Relaxed point defects in Y9Co8Al7 (Pm)

Each is one defect in a periodic cell, named by the atoms that it adds and removes. Nearby atoms may have rearranged, and its site needn't be the most stable one. Unless it was free, the lattice is the bulk crystal's, which may come from another functional.

One Y vacancy (Al28Co32Y35, net moment 0.3 μB), relaxed in r2SCAN:
95
Lattice="7.4341 -9.1363 -0.0405 14.8681 0 -0.081 14.8624 -18.2726 13.3601" pbc="T T T"
Y 15.06 -9.136 0.282
Y 15.086 -4.602 0.278
Y 7.651 -4.534 0.318
Y 7.823 -9.136 0.694
Y 18.935 -9.136 1.018
Y 11.464 -9.136 1.122
Y 11.467 -4.596 1.117
Y 4.033 -4.541 1.158
Al 13.534 -2.317 1.622
Al 13.491 -11.415 1.711
Al 13.491 -6.857 1.711
Al 6.099 -6.819 1.663
Co 23.426 -11.618 1.855
Co 15.94 -11.379 1.904
Co 15.94 -6.893 1.904
Co 8.557 -6.655 1.936
Co 13.6 -9.136 2.915
Co 20.847 -9.136 2.894
Co 6.226 -4.597 2.907
Co 13.66 -4.54 2.866
Y 23.676 -13.814 3.385
Y 16.242 -13.595 3.425
Y 16.26 -9.136 3.391
Y 18.668 -11.355 3.707
Y 18.668 -6.918 3.707
Y 10.942 -11.316 3.79
Y 10.942 -6.956 3.79
Y 22.151 -11.139 4.427
Y 7.283 -7.133 4.508
Y 14.421 -11.372 4.685
Y 14.421 -6.901 4.685
Al 12.63 -13.742 5.093
Al 20.064 -13.667 5.053
Al 12.504 -9.136 5.177
Al 20.018 -9.136 5.214
Co 25.106 -13.666 5.529
Co 10.015 -9.136 5.546
Co 17.672 -13.743 5.57
Co 17.616 -9.136 5.594
Co 19.639 -15.972 6.25
Co 27.153 -15.998 6.24
Co 12.205 -11.437 6.29
Co 19.719 -11.41 6.281
Al 24.613 -15.969 6.434
Al 17.179 -11.44 6.474
Al 17.185 -16 6.612
Al 9.751 -11.409 6.652
Y 22.565 -18.273 7.112
Y 15.138 -13.763 7.114
Y 22.572 -13.646 7.073
Y 15.113 -18.273 7.218
Y 18.815 -18.273 7.924
Y 26.199 -18.273 7.922
Y 18.809 -13.687 7.918
Y 11.375 -13.722 7.959
Al 20.938 -20.577 8.335
Al 20.938 -15.969 8.335
Al 28.358 -20.553 8.394
Al 13.49 -15.992 8.475
Co 23.411 -20.573 8.671
Co 30.833 -20.546 8.708
Co 23.411 -15.972 8.671
Co 15.965 -15.999 8.789
Co 21.222 -18.273 9.574
Co 28.662 -18.273 9.562
Co 13.799 -13.721 9.618
Co 21.233 -13.688 9.578
Al 23.684 -18.273 9.925
Al 23.685 -13.689 9.927
Al 16.281 -18.273 9.986
Al 16.251 -13.72 9.968
Y 18.367 -20.562 10.412
Y 25.778 -20.562 10.398
Y 18.367 -15.983 10.412
Y 25.778 -15.984 10.398
Y 22.064 -20.555 11.178
Y 29.528 -20.514 11.234
Y 22.064 -15.99 11.178
Y 14.66 -16.032 11.315
Al 27.413 -22.838 11.632
Al 27.416 -18.273 11.641
Al 19.979 -22.843 11.672
Al 19.961 -18.273 11.675
Co 24.946 -22.845 12.028
Co 32.38 -22.836 11.987
Co 24.937 -18.273 12.021
Co 17.49 -18.273 12.107
Co 34.551 -25.108 12.813
Co 27.15 -25.131 12.859
Co 19.716 -20.55 12.9
Co 27.117 -20.573 12.854
Al 24.674 -25.122 13.219
Al 32.087 -25.13 13.196
Al 24.653 -20.551 13.237
Al 17.24 -20.56 13.259
